Relaxed surfaces of Na2S (Fm-3m)

Miller indices refer to the conventional cell with roughly a = 6.5 Å. A slab's termination, or an adsorbate's site, needn't be the most stable one. Unless it was free, the lattice is the bulk crystal's, which may come from another functional.

A (111) slab (8 Na and 4 S atoms), relaxed in r2SCAN+rVV10:
12
Lattice="4.5849 0 0 -2.2924 3.9706 0 0 0 27.9224" pbc="T T F"
Na 2.292 1.324 7.473
S 0 0 8.32
Na 0 2.647 9.29
Na 0 0 11.146
S 0 2.647 12.089
Na 2.292 1.324 13.025
Na 0 2.647 14.897
S 2.292 1.324 15.833
Na 0 0 16.776
Na 2.292 1.324 18.632
S 0 0 19.602
Na 0 2.647 20.449

A (110) slab (28 Na and 14 S atoms), relaxed in r2SCAN+rVV10:
42
Lattice="4.5849 0 0 0 12.968 0 0 0 30.8671" pbc="T T F"
Na 2.292 4.927 7.463
S 0 6.48 7.504
Na 2.292 8.035 7.455
Na 0 1.817 9.749
S 2.292 3.267 9.728
Na 0 4.922 9.742
Na 0 8.045 9.736
S 2.292 9.702 9.713
Na 0 11.153 9.741
S 0 0.002 11.887
Na 2.292 1.631 11.981
Na 2.292 4.871 12.023
Na 2.292 8.097 12.008
Na 2.292 11.339 11.966
S 0 6.482 12.066
Na 0 1.616 14.265
S 2.292 3.219 14.309
Na 0 4.851 14.311
Na 0 8.114 14.305
S 2.292 9.75 14.276
Na 0 11.358 14.257
S 0 0.023 16.558
Na 2.292 1.626 16.602
Na 2.292 4.852 16.61
S 0 6.46 16.591
Na 2.292 8.096 16.562
Na 2.292 11.359 16.556
S 2.292 9.728 18.801
Na 0 11.339 18.844
Na 0 1.611 18.886
Na 0 4.871 18.901
Na 0 8.113 18.859
S 2.292 3.24 18.98
Na 2.292 1.425 21.118
Na 2.292 5.057 21.126
Na 2.292 8.165 21.131
Na 2.292 11.288 21.125
S 0 12.943 21.139
S 0 6.508 21.154
Na 0 8.175 23.412
S 2.292 9.73 23.364
Na 0 11.283 23.404

A (331) slab (20 Na and 10 S atoms), relaxed in r2SCAN+rVV10:
30
Lattice="4.5849 0 0 2.2924 9.9925 0 0 0 28.9515" pbc="T T F"
Na 2.292 1.657 7.44
S 4.585 0.112 7.836
Na 4.585 8.674 8.146
Na 4.585 5.125 8.99
S 2.292 3.696 9.307
Na 4.585 2.091 9.704
Na 2.292 8.965 10.362
S 4.585 7.354 10.666
Na 2.292 5.798 11.126
Na 2.292 2.623 11.897
S 4.585 1.037 12.28
Na 4.585 9.457 12.602
Na 4.585 6.315 13.34
S 2.292 4.755 13.737
Na 4.585 3.164 14.101
Na 2.292 9.984 14.85
S 4.585 8.393 15.214
Na 2.292 6.833 15.611
Na 2.292 3.691 16.349
S 4.585 2.119 16.672
Na 2.292 0.532 17.055
Na 4.585 7.35 17.825
S 2.292 5.794 18.286
Na 4.585 4.183 18.589
Na 4.585 1.065 19.247
S 4.585 9.452 19.645
Na 2.292 8.023 19.962
Na 2.292 4.474 20.806
S 4.585 3.044 21.115
Na 2.292 1.499 21.512
